Relaxed structures from a DFT study of AlHF2 adsorbed on Al/Co-terminated CoAl(110)

They can include metastable forms and reference structures, such as a clean host or a free molecule. Learned potentials proposed many of the starting structures, and made any amorphous part.

A slab (Al33Co32F2H), relaxed in rev-vdW-DF2 with the first 32 atoms held:
68
Lattice="9.8332 0 0 -3.2777 9.2708 0 0 0 22.5" pbc="T T F"
Al 0 0 6
Co 2.458 0 6
Al 4.917 0 6
Co 7.375 0 6
Co -0.819 2.318 6
Al 1.639 2.318 6
Co 4.097 2.318 6
Al 6.555 2.318 6
Al -1.639 4.635 6
Co 0.819 4.635 6
Al 3.278 4.635 6
Co 5.736 4.635 6
Co -2.458 6.953 6
Al 0 6.953 6
Co 2.458 6.953 6
Al 4.917 6.953 6
Co 0.819 1.159 8.007
Al 3.278 1.159 8.007
Co 5.736 1.159 8.007
Al 8.194 1.159 8.007
Al 0 3.477 8.007
Co 2.458 3.477 8.007
Al 4.917 3.477 8.007
Co 7.375 3.477 8.007
Co -0.819 5.794 8.007
Al 1.639 5.794 8.007
Co 4.097 5.794 8.007
Al 6.555 5.794 8.007
Al -1.639 8.112 8.007
Co 0.819 8.112 8.007
Al 3.278 8.112 8.007
Co 5.736 8.112 8.007
Al 0.005 0.002 9.994
Al 4.922 0.003 10.019
Co 7.374 0.007 9.996
Co -0.819 2.314 9.987
Al 1.646 2.313 10.013
Co 4.103 2.316 10
Al 6.555 2.319 10.019
Co 0.804 4.646 10.004
Al 3.277 4.631 9.995
Co 5.742 4.644 10.018
Al 8.19 4.635 10.032
Co 7.379 6.933 10.033
Al 0 6.957 10.026
Co 2.45 6.956 9.993
Al 4.911 6.958 10.019
Co -0.812 9.265 9.997
Co 0.824 1.128 11.927
Co 5.746 1.161 11.949
Co 2.486 3.484 11.922
Co 4.051 5.774 11.912
Co 0.837 8.123 11.94
Co 5.743 8.167 11.909
Co 7.401 3.493 11.964
Co -0.791 5.791 12.049
Al 3.278 1.168 12.142
Al 0.042 3.428 12.071
Al 1.637 5.778 12.13
Al -1.64 8.103 12.116
Al 3.297 8.109 12.132
Al 8.196 1.195 12.174
Al 4.945 3.476 12.157
Al 6.451 5.855 12.268
H -0.613 6.196 13.514
Al 8.108 4.631 13.976
F 6.676 5.686 14.212
F -1.104 4.134 15.433

A slab (Al33Co32F2H), relaxed in rev-vdW-DF2 with the first 32 atoms held:
68
Lattice="9.8332 0 0 -3.2777 9.2708 0 0 0 22.5" pbc="T T F"
Al 0 0 6
Co 2.458 0 6
Al 4.917 0 6
Co 7.375 0 6
Co -0.819 2.318 6
Al 1.639 2.318 6
Co 4.097 2.318 6
Al 6.555 2.318 6
Al -1.639 4.635 6
Co 0.819 4.635 6
Al 3.278 4.635 6
Co 5.736 4.635 6
Co -2.458 6.953 6
Al 0 6.953 6
Co 2.458 6.953 6
Al 4.917 6.953 6
Co 0.819 1.159 8.007
Al 3.278 1.159 8.007
Co 5.736 1.159 8.007
Al 8.194 1.159 8.007
Al 0 3.477 8.007
Co 2.458 3.477 8.007
Al 4.917 3.477 8.007
Co 7.375 3.477 8.007
Co -0.819 5.794 8.007
Al 1.639 5.794 8.007
Co 4.097 5.794 8.007
Al 6.555 5.794 8.007
Al -1.639 8.112 8.007
Co 0.819 8.112 8.007
Al 3.278 8.112 8.007
Co 5.736 8.112 8.007
Co 2.454 0.02 10.033
Co -0.804 2.307 10.004
Al 1.643 2.319 10.032
Co 4.092 2.309 10.018
Al 6.556 2.322 9.995
Co 0.819 4.639 9.987
Al 3.278 4.635 10.019
Co 5.73 4.637 10
Al 8.187 4.64 10.012
Co 2.459 6.946 9.996
Al 4.911 6.95 10.019
Al -0.005 6.951 9.994
Co 7.367 6.959 9.997
Al 1.644 9.266 10.019
Co 4.105 9.268 9.993
Al 6.555 9.267 10.026
Co 5.782 1.179 11.911
Co 7.347 3.47 11.922
Co -0.824 5.825 11.927
Co 4.087 5.792 11.949
Co 0.813 8.058 11.909
Co 5.719 8.101 11.94
Co 0.791 1.163 12.049
Co 2.432 3.46 11.964
Al 8.196 1.176 12.13
Al -0.042 3.525 12.071
Al 6.554 5.786 12.141
Al -1.637 8.121 12.117
Al 3.258 8.115 12.132
Al 4.888 3.477 12.157
Al 1.637 5.758 12.174
Al 3.382 1.099 12.27
H 0.613 0.755 13.513
Al 1.724 2.324 13.976
F 3.156 1.268 14.214
F 1.098 2.819 15.432
